Relaxed structures from a DFT study of B substituting for Si at the coincidence interface of B20 CoSi(001) with Ti-terminated TiN(111)

They can include metastable forms and reference structures, such as a clean host or a free molecule. Learned potentials proposed many of the starting structures, and made any amorphous part.

A periodic cell (BCo72N45Si71Ti60), relaxed in r2SCAN with the first 54 atoms held:
249
Lattice="8.7644 0 0 -4.3822 13.1466 0 -0.7296 0.1152 23.0593" pbc="T T T"
N 1.45 0.997 18.618
N 7.294 0.954 18.637
N 2.917 3.534 18.581
N 0.014 3.611 18.566
N 5.823 3.569 18.634
N -1.472 6.168 18.585
N 1.44 6.208 18.599
N 4.365 6.162 18.616
N 4.38 0.949 18.683
N -2.945 8.817 18.679
N -0.006 8.824 18.674
N 2.901 8.774 18.662
N -1.475 11.44 18.699
N -4.361 11.509 18.673
N 1.457 11.472 18.734
Ti 2.895 5.268 19.647
Ti -1.435 2.768 19.661
Ti -1.472 7.897 19.737
Ti 2.973 10.552 19.706
Ti 0.004 0.122 19.779
Ti 2.877 0.099 19.753
Ti 4.371 2.693 19.843
Ti 1.453 2.789 19.82
Ti 5.835 5.296 19.815
Ti -0.015 5.352 19.8
Ti 4.337 7.865 19.83
Ti -2.953 10.542 19.849
Ti 1.444 7.903 19.906
Ti -0.01 10.596 19.942
Ti 1.472 13.241 19.915
Co -0.924 4.048 21.729
Co 3.558 4.154 21.725
Si 2.731 1.835 21.796
Si -1.687 6.347 21.818
Si 2.69 6.474 21.803
Si 6.923 1.785 21.872
Co -0.784 8.612 21.863
Co 3.519 8.699 21.856
Co -0.718 12.825 21.891
Co 3.406 12.785 21.879
Si -1.666 10.73 22
Si 2.469 10.727 22.034
Si 1.313 4.169 22.196
Si -3.056 12.839 22.184
Si 5.69 4.057 22.405
Si -3.041 8.518 22.393
Co 0.435 1.923 22.494
Co 0.453 6.366 22.608
Co 4.849 6.366 22.59
Si 1.326 8.508 22.609
Co 4.795 1.92 22.721
Co -3.926 10.729 22.677
Si 1.307 12.811 22.71
Co 0.402 10.696 22.89
Co -1.014 5.256 0.85
Co 3.349 5.264 0.809
Co 3.325 0.842 0.861
Co 7.779 0.88 0.947
Si -0.111 3.108 0.887
Si 4.206 3.131 0.898
Si 4.265 7.523 0.939
Si -0.141 7.503 0.956
Co -1.046 9.618 0.981
Co 3.368 9.654 1.019
Si 4.272 11.876 1.03
Si -0.178 11.893 1.062
Si 1.23 0.925 1.704
Si 1.235 5.295 1.678
Si 5.609 5.303 1.673
Si 5.596 0.934 1.787
Co 2.102 3.051 1.78
Co 6.504 3.062 1.793
Co -2.28 7.445 1.819
Co 2.114 7.442 1.823
Si -3.157 9.695 1.779
Si 1.227 9.68 1.871
Co -2.287 11.832 1.89
Co 2.113 11.838 1.916
Co 4.3 3.994 3.044
Si 3.414 1.755 3.135
Co -0.073 3.99 3.052
Si -0.95 6.121 3.108
Si 3.436 6.126 3.104
Co -0.09 8.356 3.126
Co 4.304 8.369 3.118
Co 4.313 12.774 3.149
Si 7.819 1.762 3.152
Si -0.962 10.517 3.208
Si 3.442 10.528 3.22
Co -0.089 12.772 3.157
Si 2.063 3.944 3.919
Si 6.449 3.946 3.921
Co 1.196 1.803 4.019
Co 5.568 1.803 4.015
Co 1.19 6.184 3.983
Co 5.57 6.181 3.974
Si -2.315 8.327 3.974
Si 2.073 8.324 3.985
Si -2.326 12.716 4.013
Si 2.062 12.717 4.026
Co -3.189 10.573 4.069
Co 1.185 10.574 4.076
Co 3.39 5.266 5.247
Co 3.386 0.889 5.317
Co 7.782 0.892 5.315
Si -0.115 3.127 5.325
Si 4.257 3.125 5.308
Co -0.981 5.266 5.254
Si -0.11 7.515 5.349
Si 4.276 7.515 5.342
Co -0.997 9.655 5.342
Co 3.392 9.655 5.341
Si -0.123 11.894 5.415
Si 4.27 11.899 5.412
Si 1.258 5.321 6.115
Si 5.649 5.313 6.094
Si 1.248 0.942 6.199
Si 5.641 0.937 6.182
Co 2.128 3.07 6.19
Co 6.521 3.068 6.175
Co -2.254 7.466 6.2
Co 2.128 7.474 6.208
Si -3.12 9.713 6.213
Si 1.259 9.718 6.215
Co -2.258 11.845 6.291
Co 2.134 11.851 6.28
Co -0.034 4.009 7.443
Co 4.34 4.012 7.416
Si -0.904 6.152 7.512
Si 3.462 6.153 7.483
Co -0.046 8.393 7.504
Co 4.349 8.389 7.504
Co -0.035 12.779 7.548
Si 3.449 1.771 7.563
Si 7.854 1.779 7.614
Si 3.467 10.541 7.642
Co -4.427 12.787 7.555
Si -0.927 10.536 7.652
Si 2.099 3.973 8.294
Si 6.511 3.981 8.277
Co 1.205 6.212 8.341
Co 5.618 6.162 8.301
Co 5.636 1.841 8.379
Si -2.261 8.299 8.373
Si 2.097 8.335 8.367
Si -2.31 12.716 8.438
Si 2.119 12.744 8.436
Co 1.192 1.861 8.467
Co -3.177 10.562 8.51
Co 1.221 10.583 8.472
Co 3.509 5.264 9.574
Co 3.429 0.9 9.689
Si 4.35 3.206 9.727
Co -0.912 5.236 9.658
Si 4.34 7.386 9.805
Co -0.938 9.553 9.785
Co 3.456 9.557 9.76
Co 7.812 0.896 9.86
B 5.74 5.233 10.048
Si -0.051 7.422 10.006
Si -0.077 11.913 9.99
Si -0.061 3.127 10.217
Si 4.303 11.763 10.164
Si 1.353 5.232 10.366
Si 5.597 1.105 10.52
Co 2.281 3.138 10.489
Co 6.405 3.351 10.505
Co -2.287 7.114 10.507
Co 2.217 7.348 10.511
Si 1.306 9.601 10.545
Si 1.335 0.965 10.573
Si -3.082 9.426 10.564
Co -2.222 11.779 10.643
Co 2.08 11.904 10.643
Ti 4.365 2.647 12.448
Ti 5.83 5.312 12.41
Ti 4.363 8.012 12.449
Ti 2.891 0.067 12.548
Ti 2.852 5.331 12.478
Ti -0.076 5.356 12.458
Ti -1.52 8.043 12.529
Ti -0.022 10.616 12.528
Ti -4.407 13.139 12.517
Ti 7.28 2.627 12.561
Ti 1.396 2.67 12.612
Ti 1.417 8.025 12.62
Ti 2.9 10.576 12.577
Ti -2.955 10.647 12.709
Ti 1.465 13.146 12.698
N -1.503 4.434 13.631
N 4.358 4.44 13.577
N -0.03 1.776 13.735
N 2.9 1.819 13.688
N 5.814 1.81 13.731
N 1.411 4.475 13.662
N -0.052 7.09 13.667
N 2.893 7.098 13.674
N 5.809 7.106 13.658
N -1.488 9.752 13.739
N -0.031 12.341 13.735
N 4.35 9.706 13.754
N 1.44 9.751 13.779
N 2.918 12.31 13.794
N -2.939 12.387 13.777
Ti 2.914 3.583 14.85
Ti 5.8 3.576 14.848
Ti 4.349 6.19 14.835
Ti 1.439 0.952 14.938
Ti -0.036 3.601 14.91
Ti -1.499 6.207 14.857
Ti 1.432 6.197 14.868
Ti -2.95 8.839 14.94
Ti -0.036 8.843 14.938
Ti 2.907 8.821 14.939
Ti 7.295 0.944 14.955
Ti 4.354 0.958 14.95
Ti 1.426 11.446 14.968
Ti -1.455 11.469 14.962
Ti 4.352 11.475 14.992
N 1.45 2.715 16.149
N 4.365 2.705 16.142
N 7.274 2.707 16.146
N -0.029 5.346 16.131
N 2.907 5.335 16.116
N 5.815 5.332 16.118
N 4.362 7.946 16.165
N -1.485 7.951 16.171
N 1.434 7.961 16.181
N -2.933 10.579 16.219
N -0.019 10.579 16.226
N 2.902 10.571 16.214
N -4.398 13.219 16.203
N -1.466 13.211 16.201
N 1.435 13.209 16.214
Ti 0.003 1.826 17.405
Ti 2.909 1.834 17.417
Ti 5.821 1.817 17.419
Ti 1.437 4.445 17.35
Ti 4.387 4.441 17.39
Ti -1.489 4.467 17.388
Ti -0.01 7.076 17.411
Ti 2.902 7.088 17.414
Ti 5.814 7.071 17.41
Ti -2.935 12.324 17.43
Ti -1.471 9.721 17.483
Ti 1.433 9.715 17.483
Ti 4.371 9.705 17.468
Ti 0.003 12.328 17.508
Ti 2.902 12.356 17.471

A periodic cell (BCo72N45Si71Ti60), relaxed in r2SCAN with the first 54 atoms held:
249
Lattice="8.7644 0 0 -4.3822 13.1466 0 -0.7296 0.1152 23.0593" pbc="T T T"
N 1.45 0.997 18.618
N 7.294 0.954 18.637
N 2.917 3.534 18.581
N 0.014 3.611 18.566
N 5.823 3.569 18.634
N -1.472 6.168 18.585
N 1.44 6.208 18.599
N 4.365 6.162 18.616
N 4.38 0.949 18.683
N -2.945 8.817 18.679
N -0.006 8.824 18.674
N 2.901 8.774 18.662
N -1.475 11.44 18.699
N -4.361 11.509 18.673
N 1.457 11.472 18.734
Ti 2.895 5.268 19.647
Ti -1.435 2.768 19.661
Ti -1.472 7.897 19.737
Ti 2.973 10.552 19.706
Ti 0.004 0.122 19.779
Ti 2.877 0.099 19.753
Ti 4.371 2.693 19.843
Ti 1.453 2.789 19.82
Ti 5.835 5.296 19.815
Ti -0.015 5.352 19.8
Ti 4.337 7.865 19.83
Ti -2.953 10.542 19.849
Ti 1.444 7.903 19.906
Ti -0.01 10.596 19.942
Ti 1.472 13.241 19.915
Co -0.924 4.048 21.729
Co 3.558 4.154 21.725
Si 2.731 1.835 21.796
Si -1.687 6.347 21.818
Si 2.69 6.474 21.803
Si 6.923 1.785 21.872
Co -0.784 8.612 21.863
Co 3.519 8.699 21.856
Co -0.718 12.825 21.891
Co 3.406 12.785 21.879
Si -1.666 10.73 22
Si 2.469 10.727 22.034
Si 1.313 4.169 22.196
Si -3.056 12.839 22.184
Si 5.69 4.057 22.405
Si -3.041 8.518 22.393
Co 0.435 1.923 22.494
Co 0.453 6.366 22.608
Co 4.849 6.366 22.59
Si 1.326 8.508 22.609
Co 4.795 1.92 22.721
Co -3.926 10.729 22.677
Si 1.307 12.811 22.71
Co 0.402 10.696 22.89
Co 3.325 5.262 0.809
Co 3.302 0.841 0.859
Si -0.138 3.105 0.884
Si 4.182 3.126 0.894
Co -1.04 5.256 0.851
Si 4.241 7.518 0.938
Co 7.753 0.881 0.95
Si -0.165 7.499 0.953
Co -1.069 9.618 0.979
Co 3.343 9.653 1.02
Si 4.247 11.872 1.029
Si -0.202 11.888 1.058
Si 1.2 0.921 1.705
Si 1.204 5.291 1.679
Si 5.577 5.299 1.675
Si 5.563 0.93 1.787
Co 2.07 3.05 1.773
Co 6.471 3.06 1.79
Co -2.31 7.444 1.815
Co 2.084 7.44 1.819
Si -3.187 9.691 1.78
Si 1.195 9.676 1.871
Co -2.318 11.831 1.884
Co 2.081 11.836 1.914
Co -0.125 3.988 3.048
Co 4.249 3.991 3.04
Si 3.364 1.751 3.134
Si -1 6.117 3.11
Si 3.387 6.121 3.104
Co -0.139 8.354 3.122
Co 4.256 8.367 3.115
Co 4.263 12.772 3.146
Si 7.768 1.757 3.154
Si -1.01 10.512 3.208
Si 3.394 10.523 3.221
Co -0.139 12.77 3.152
Si 2.004 3.938 3.915
Si 6.391 3.941 3.919
Co 1.14 1.8 4.018
Co 5.511 1.799 4.016
Co 1.134 6.18 3.982
Co 5.514 6.178 3.977
Si -2.368 8.322 3.972
Si 2.017 8.318 3.981
Si -2.382 12.711 4.008
Si 2.006 12.711 4.023
Co -3.242 10.57 4.067
Co 1.13 10.57 4.076
Co 3.313 5.26 5.246
Co 3.313 0.884 5.314
Co 7.711 0.887 5.316
Si -0.193 3.121 5.317
Si 4.182 3.118 5.305
Co -1.058 5.263 5.255
Si -0.186 7.505 5.347
Si 4.204 7.512 5.335
Co -1.064 9.651 5.342
Co 3.321 9.652 5.34
Si -0.191 11.888 5.409
Si 4.201 11.893 5.41
Si 1.169 5.317 6.118
Si 5.573 5.305 6.098
Si 1.166 0.937 6.196
Si 5.566 0.927 6.179
Co 2.039 3.069 6.189
Co 6.442 3.059 6.173
Co -2.326 7.465 6.198
Co 2.039 7.467 6.198
Si -3.193 9.709 6.212
Si 1.183 9.708 6.215
Co -2.331 11.843 6.287
Co 2.06 11.843 6.276
Co -0.157 4.009 7.436
Co 4.249 3.998 7.41
Si 3.364 6.15 7.443
Si 3.351 1.763 7.543
Si -1.013 6.143 7.543
Co -0.132 8.377 7.505
Co 4.252 8.389 7.493
Co -0.124 12.774 7.539
Si 7.752 1.767 7.624
Si -1.012 10.526 7.646
Si 3.374 10.533 7.644
Co 4.246 12.782 7.557
Si 1.925 3.968 8.299
Si 6.41 3.963 8.288
Co 5.504 6.183 8.285
Co 5.535 1.813 8.378
Co 1.092 6.172 8.39
Si -2.354 8.308 8.371
Si 1.999 8.297 8.371
Si -2.407 12.714 8.43
Si 2.035 12.728 8.438
Co 1.083 1.869 8.475
Co -3.267 10.565 8.505
Co 1.131 10.566 8.466
Co 3.274 5.26 9.485
Co 3.297 0.909 9.678
Si 4.169 3.146 9.685
Co -1.045 5.221 9.687
Si 4.2 7.428 9.755
Co 3.324 9.547 9.768
Co -1.018 9.56 9.783
Co 7.714 0.892 9.891
Si -0.146 7.38 9.995
Si -0.181 11.89 9.965
Si -0.139 3.195 10.191
Si 4.208 11.779 10.153
Si 5.353 5.226 10.317
B 1.407 5.272 10.26
Si 5.44 1.018 10.501
Co 6.293 3.176 10.493
Co 2.125 3.276 10.528
Co -2.359 7.245 10.506
Co 2.069 7.202 10.514
Si 1.201 9.575 10.548
Si 1.24 0.999 10.582
Si -3.19 9.466 10.555
Co -2.31 11.79 10.638
Co 1.975 11.883 10.633
Ti 0.055 5.305 12.306
Ti 2.916 5.312 12.347
Ti 2.911 0.073 12.52
Ti 4.407 2.667 12.458
Ti -1.489 8.043 12.527
Ti 4.373 8.02 12.455
Ti -0.007 10.623 12.548
Ti -4.388 13.139 12.539
Ti 1.429 2.659 12.628
Ti 7.32 2.656 12.569
Ti 5.917 5.357 12.633
Ti 1.455 8.01 12.617
Ti 2.91 10.569 12.56
Ti -2.939 10.653 12.712
Ti 1.493 13.154 12.698
N -1.407 4.422 13.646
N 1.468 4.47 13.629
N 4.388 4.455 13.605
N -0.015 7.073 13.64
N -0.01 1.777 13.744
N 2.935 1.819 13.681
N 5.845 1.818 13.725
N 2.927 7.088 13.668
N 5.836 7.137 13.684
N -1.472 9.751 13.736
N -0.012 12.353 13.73
N 4.365 9.712 13.759
N 1.456 9.753 13.774
N 2.934 12.308 13.792
N -2.921 12.385 13.778
Ti 2.952 3.595 14.847
Ti 1.458 6.187 14.828
Ti 1.464 0.946 14.942
Ti 4.369 0.962 14.944
Ti -0.019 3.601 14.909
Ti 5.832 3.562 14.878
Ti -1.449 6.199 14.87
Ti 4.367 6.196 14.858
Ti -2.928 8.828 14.938
Ti 2.919 8.832 14.94
Ti -0.018 8.856 14.938
Ti 7.313 0.943 14.959
Ti 1.444 11.447 14.965
Ti -1.441 11.474 14.962
Ti 4.363 11.475 14.992
N 1.471 2.714 16.148
N 4.38 2.706 16.147
N 0 5.343 16.13
N 2.918 5.335 16.113
N 5.836 5.337 16.131
N 7.297 2.707 16.152
N -1.469 7.953 16.17
N 1.447 7.959 16.175
N 4.372 7.951 16.168
N -2.922 10.582 16.22
N -0.009 10.58 16.225
N 2.911 10.572 16.214
N -4.385 13.219 16.203
N -1.452 13.212 16.202
N 1.446 13.21 16.214
Ti 1.445 4.443 17.345
Ti 0.01 1.826 17.405
Ti 2.918 1.832 17.417
Ti 5.828 1.818 17.418
Ti 4.394 4.442 17.393
Ti -1.478 4.469 17.393
Ti -0.001 7.078 17.404
Ti 2.906 7.086 17.41
Ti 5.821 7.074 17.418
Ti -2.931 12.326 17.432
Ti -1.465 9.721 17.483
Ti 1.438 9.715 17.483
Ti 4.376 9.705 17.466
Ti 0.007 12.329 17.505
Ti 2.908 12.355 17.473

A periodic cell (BCo72N45Si71Ti60), relaxed in r2SCAN with the first 54 atoms held:
249
Lattice="8.7644 0 0 -4.3822 13.1466 0 -0.7296 0.1152 23.0593" pbc="T T T"
N 1.45 0.997 18.618
N 7.294 0.954 18.637
N 2.917 3.534 18.581
N 0.014 3.611 18.566
N 5.823 3.569 18.634
N -1.472 6.168 18.585
N 1.44 6.208 18.599
N 4.365 6.162 18.616
N 4.38 0.949 18.683
N -2.945 8.817 18.679
N -0.006 8.824 18.674
N 2.901 8.774 18.662
N -1.475 11.44 18.699
N -4.361 11.509 18.673
N 1.457 11.472 18.734
Ti 2.895 5.268 19.647
Ti -1.435 2.768 19.661
Ti -1.472 7.897 19.737
Ti 2.973 10.552 19.706
Ti 0.004 0.122 19.779
Ti 2.877 0.099 19.753
Ti 4.371 2.693 19.843
Ti 1.453 2.789 19.82
Ti 5.835 5.296 19.815
Ti -0.015 5.352 19.8
Ti 4.337 7.865 19.83
Ti -2.953 10.542 19.849
Ti 1.444 7.903 19.906
Ti -0.01 10.596 19.942
Ti 1.472 13.241 19.915
Co -0.924 4.048 21.729
Co 3.558 4.154 21.725
Si 2.731 1.835 21.796
Si -1.687 6.347 21.818
Si 2.69 6.474 21.803
Si 6.923 1.785 21.872
Co -0.784 8.612 21.863
Co 3.519 8.699 21.856
Co -0.718 12.825 21.891
Co 3.406 12.785 21.879
Si -1.666 10.73 22
Si 2.469 10.727 22.034
Si 1.313 4.169 22.196
Si -3.056 12.839 22.184
Si 5.69 4.057 22.405
Si -3.041 8.518 22.393
Co 0.435 1.923 22.494
Co 0.453 6.366 22.608
Co 4.849 6.366 22.59
Si 1.326 8.508 22.609
Co 4.795 1.92 22.721
Co -3.926 10.729 22.677
Si 1.307 12.811 22.71
Co 0.402 10.696 22.89
Co -1.027 5.242 0.85
Co 3.337 5.25 0.809
Co 3.314 0.827 0.858
Co 7.768 0.867 0.947
Si -0.125 3.093 0.885
Si 4.192 3.115 0.897
Si 4.252 7.505 0.941
Si -0.154 7.485 0.956
Co -1.056 9.601 0.979
Co 3.357 9.639 1.019
Si 4.259 11.858 1.028
Si -0.192 11.875 1.06
Si 1.215 0.897 1.703
Si 1.218 5.27 1.678
Si 5.592 5.278 1.675
Si 5.579 0.908 1.784
Co 2.086 3.026 1.775
Co 6.489 3.038 1.792
Co -2.294 7.417 1.821
Co 2.1 7.415 1.822
Si -3.172 9.665 1.779
Si 1.21 9.651 1.868
Co -2.301 11.802 1.887
Co 2.099 11.81 1.914
Co 4.276 3.96 3.045
Si 3.389 1.718 3.13
Co -0.099 3.957 3.052
Si -0.976 6.084 3.116
Si 3.411 6.09 3.109
Co -0.113 8.319 3.129
Co 4.282 8.333 3.121
Co 4.29 12.736 3.148
Si 7.794 1.725 3.152
Si -0.986 10.475 3.209
Si 3.418 10.488 3.223
Co -0.11 12.734 3.155
Si 2.032 3.898 3.917
Si 6.42 3.9 3.923
Co 1.169 1.755 4.015
Co 5.543 1.755 4.012
Co 1.162 6.137 3.99
Co 5.544 6.135 3.986
Si -2.342 8.278 3.98
Si 2.044 8.276 3.986
Si -2.354 12.664 4.008
Si 2.036 12.665 4.022
Co -3.213 10.521 4.072
Co 1.161 10.522 4.077
Co 3.353 0.83 5.303
Co 7.752 0.833 5.308
Si -0.155 3.07 5.321
Si 4.222 3.067 5.298
Co -1.021 5.209 5.263
Co 3.353 5.21 5.25
Si 4.241 7.459 5.345
Co -1.029 9.594 5.344
Co 3.361 9.597 5.343
Si -0.152 7.45 5.358
Si -0.157 11.83 5.403
Si 4.238 11.838 5.412
Si 5.613 5.243 6.108
Si 1.208 5.256 6.123
Si 1.209 0.868 6.187
Si 5.606 0.86 6.164
Co 2.088 2.998 6.175
Co 6.481 2.991 6.178
Co -2.291 7.395 6.215
Co 2.085 7.412 6.203
Si -3.155 9.647 6.22
Si 1.221 9.647 6.217
Co -2.288 11.779 6.284
Co 2.102 11.778 6.272
Co 4.301 3.92 7.412
Si 3.403 1.672 7.539
Co -0.105 3.924 7.452
Si 3.414 6.085 7.462
Co -0.092 8.311 7.514
Co 4.306 8.318 7.512
Co -0.077 12.7 7.528
Si 7.804 1.686 7.611
Si -0.977 6.06 7.559
Si -0.968 10.46 7.65
Si 3.427 10.47 7.648
Co 4.299 12.712 7.557
Si 6.455 3.839 8.31
Si 2.015 3.865 8.261
Co 5.557 6.079 8.323
Co 5.591 1.676 8.384
Co 1.144 6.129 8.352
Si -2.309 8.225 8.391
Si 2.051 8.25 8.374
Si -2.335 12.648 8.434
Si 2.075 12.65 8.437
Co 1.15 1.754 8.454
Co -3.215 10.501 8.514
Co 1.179 10.503 8.463
Co 3.352 5.15 9.495
Si 4.246 3.01 9.639
Co 3.46 0.803 9.705
Co -1.017 5.091 9.723
Si 4.264 7.331 9.802
Co -0.972 9.5 9.781
Co 3.4 9.486 9.774
Co 7.727 0.793 9.892
Si -0.109 7.337 9.999
Si -0.091 11.855 9.992
Si -0.126 2.996 10.164
Si 4.27 11.691 10.188
B 5.603 0.875 10.252
Si 1.261 5.106 10.379
Si 5.425 5.056 10.352
Co 6.297 2.881 10.509
Co 2.232 3.029 10.475
Co -2.309 7.141 10.534
Co 2.139 7.245 10.524
Si 1.254 9.546 10.546
Si 1.317 0.89 10.555
Si -3.118 9.396 10.567
Co -2.243 11.743 10.631
Co 2.036 11.847 10.619
Ti 4.377 2.728 12.408
Ti 2.907 5.344 12.43
Ti 2.891 0.096 12.535
Ti 5.856 0.097 12.503
Ti -0.029 5.432 12.513
Ti 4.36 8.035 12.466
Ti -1.507 8.074 12.538
Ti -0.012 10.641 12.532
Ti -4.408 13.151 12.514
Ti 1.41 2.705 12.596
Ti 7.321 2.703 12.595
Ti 1.449 8.04 12.631
Ti 2.898 10.594 12.562
Ti 5.891 5.414 12.666
Ti -2.957 10.664 12.702
N 4.38 4.468 13.635
N -0.018 1.795 13.727
N 2.913 1.849 13.666
N 5.826 1.85 13.68
N -1.446 4.449 13.68
N 1.447 4.503 13.665
N -0.026 7.138 13.697
N 2.916 7.118 13.696
N 5.822 7.177 13.713
N -1.481 9.781 13.738
N 2.891 12.348 13.739
N -0.005 12.389 13.673
N 4.352 9.733 13.756
N 1.446 9.779 13.773
N -2.938 12.405 13.765
Ti 1.446 0.966 14.932
Ti 4.37 0.97 14.906
Ti 7.293 0.954 14.915
Ti -0.019 3.614 14.925
Ti 2.932 3.607 14.853
Ti 5.825 3.583 14.884
Ti -1.469 6.224 14.907
Ti 1.457 6.221 14.874
Ti 4.354 6.224 14.879
Ti -2.941 8.858 14.947
Ti -0.026 8.876 14.942
Ti 2.91 8.86 14.947
Ti -1.452 11.499 14.948
Ti 1.425 11.494 14.927
Ti 4.356 11.499 14.98
N 1.464 2.72 16.15
N 4.372 2.708 16.138
N 7.287 2.711 16.15
N 2.914 5.343 16.127
N 5.826 5.348 16.147
N -0.01 5.357 16.147
N -0.016 0.086 16.189
N 2.927 0.082 16.186
N -1.477 7.976 16.184
N 1.441 7.98 16.186
N 4.366 7.971 16.177
N -2.931 10.605 16.213
N -0.012 10.604 16.216
N 2.9 10.596 16.204
N 1.438 13.226 16.19
Ti 0.004 1.828 17.4
Ti 2.916 1.834 17.412
Ti 5.824 1.819 17.41
Ti 1.441 4.449 17.354
Ti 4.392 4.445 17.397
Ti -1.483 4.473 17.402
Ti -0.003 7.09 17.417
Ti 2.904 7.096 17.418
Ti 5.817 7.083 17.426
Ti -2.934 12.333 17.427
Ti -1.469 9.732 17.481
Ti 1.435 9.726 17.482
Ti 4.373 9.716 17.468
Ti 0.005 12.335 17.497
Ti 2.903 12.36 17.46
